Relaxed structures: In0.625Al0.375Sb/InAs0.1875Sb0.8125 on InAs0.1875Sb0.8125(001)

Each layer is strained to the substrate's lattice, and an alloy is one quasirandom cell.

Bulk In0.625Al0.375Sb, strained in its (001) plane (In0.625Al0.375Sb), relaxed in r2SCAN+rVV10:
{"group": "Pm", "cell": {"a": 9.113, "b": 9.113, "c": 12.652, "beta": 90.0}, "sites": [["Al", "1a", 0.5032, 0, 0.5667], ["Al", "1b", 0.5028, 0.5, 0.5661], ["Al", "1b", 0.5031, 0.5, 0.0588], ["Al", "1b", 0.9966, 0.5, 0.5656], ["Al", "2c", 0.7469, 0.2532, 0.8088], ["In", "1a", 0.503, 0, 0.0586], ["In", "1a", 0.9961, 0, 0.566], ["In", "1a", 0.997, 0, 0.0589], ["In", "1b", 0.9972, 0.5, 0.059], ["In", "2c", 0.2533, 0.2536, 0.8094], ["In", "2c", 0.2538, 0.2534, 0.3156], ["In", "2c", 0.7464, 0.2535, 0.3166], ["Sb", "1a", 0.2501, 0, 0.1872], ["Sb", "1a", 0.2599, 0, 0.6836], ["Sb", "1a", 0.7394, 0, 0.695], ["Sb", "1a", 0.7499, 0, 0.1912], ["Sb", "1b", 0.2496, 0.5, 0.6757], ["Sb", "1b", 0.2605, 0.5, 0.1796], ["Sb", "1b", 0.7395, 0.5, 0.1833], ["Sb", "1b", 0.7497, 0.5, 0.6872], ["Sb", "2c", 0.501, 0.25, 0.4515], ["Sb", "2c", 0.5097, 0.2603, 0.9355], ["Sb", "2c", 0.9906, 0.2501, 0.9279], ["Sb", "2c", 0.9994, 0.2604, 0.4434]]}

A superlattice of the two layers (7 Al, 5 As, 41 In and 43 Sb atoms), relaxed in r2SCAN:
96
Lattice="9.1132 0 0 0 9.1132 0 0 0 38.3009" pbc="T T T"
In 0.038 4.457 0.719
In 4.553 0.005 0.843
In 0.006 0.099 0.755
Al 4.522 4.546 0.77
Sb 2.364 4.532 2.343
Sb 6.754 4.534 2.254
Sb 6.86 0.019 2.422
Sb 2.256 0.019 2.452
In 6.801 2.329 4.004
In 2.29 6.798 4.025
In 6.828 6.782 3.96
In 2.317 2.31 4.073
Sb 9.089 2.38 5.637
Sb 9.089 6.733 5.628
Sb 4.589 2.281 5.739
Sb 4.588 6.832 5.683
Al 4.593 4.569 7.159
Al 9.074 4.558 7.172
Al 4.599 9.101 7.163
In 9.069 9.111 7.17
Sb 2.281 4.561 8.536
Sb 2.376 9.11 8.639
Sb 6.828 4.561 8.696
Sb 6.733 9.11 8.797
In 2.316 2.317 10.227
Al 6.803 2.31 10.22
In 2.315 6.797 10.233
Al 6.804 6.804 10.224
Sb 9.024 2.284 11.717
Sb 9.023 6.829 11.714
Sb 4.654 2.386 11.825
Sb 4.654 6.728 11.825
In 4.59 0 13.351
Al 4.608 4.558 13.403
In 9.065 4.56 13.379
In 9.079 9.109 13.357
Sb 2.363 4.563 14.874
Sb 6.751 4.562 15.014
Sb 2.282 9.108 14.951
Sb 6.83 9.107 15.031
In 2.296 2.304 16.557
In 2.313 6.81 16.581
In 6.82 2.271 16.659
In 6.806 6.843 16.682
Sb 0.035 2.281 18.228
Sb 0.036 6.836 18.234
Sb 4.522 2.261 18.27
Sb 4.523 6.85 18.33
In 0.109 0.003 19.891
In 4.558 4.526 19.917
In 9.112 4.557 19.861
In 4.443 0.03 19.984
As 2.241 0.029 21.498
Sb 6.865 0.025 21.463
Sb 2.254 4.537 21.513
Sb 6.859 4.53 21.542
In 2.263 6.937 22.995
In 2.183 2.187 23.09
In 6.842 6.87 23.103
In 6.949 2.236 23.196
As 0.043 2.232 24.699
Sb 4.532 2.239 24.674
Sb 0.033 6.862 24.695
Sb 4.518 6.878 24.676
In 0.021 4.454 26.188
In 0.088 0.082 26.292
In 4.543 4.554 26.257
In 4.456 0.007 26.37
As 2.255 0.017 27.861
Sb 6.847 0.015 27.863
Sb 2.262 4.545 27.876
Sb 6.855 4.541 27.873
In 2.272 2.177 29.413
In 2.261 6.941 29.394
In 6.834 2.257 29.53
In 6.847 6.856 29.507
Sb 0.037 2.228 31.115
Sb 4.514 2.236 31.102
Sb 0.037 6.89 31.111
Sb 4.516 6.879 31.104
In 4.523 4.544 32.69
In 0.031 4.561 32.665
In 0.09 0.001 32.838
In 4.458 0.017 32.824
Sb 2.263 4.544 34.345
Sb 6.848 4.533 34.29
As 2.277 0.023 34.376
Sb 6.828 0.016 34.377
In 2.207 2.201 35.941
In 6.815 6.806 35.938
In 2.291 6.925 35.86
In 6.919 2.298 36.017
As 0.027 2.263 37.494
Sb 0.021 6.852 37.505
Sb 4.539 2.339 37.561
Sb 4.529 6.769 37.574
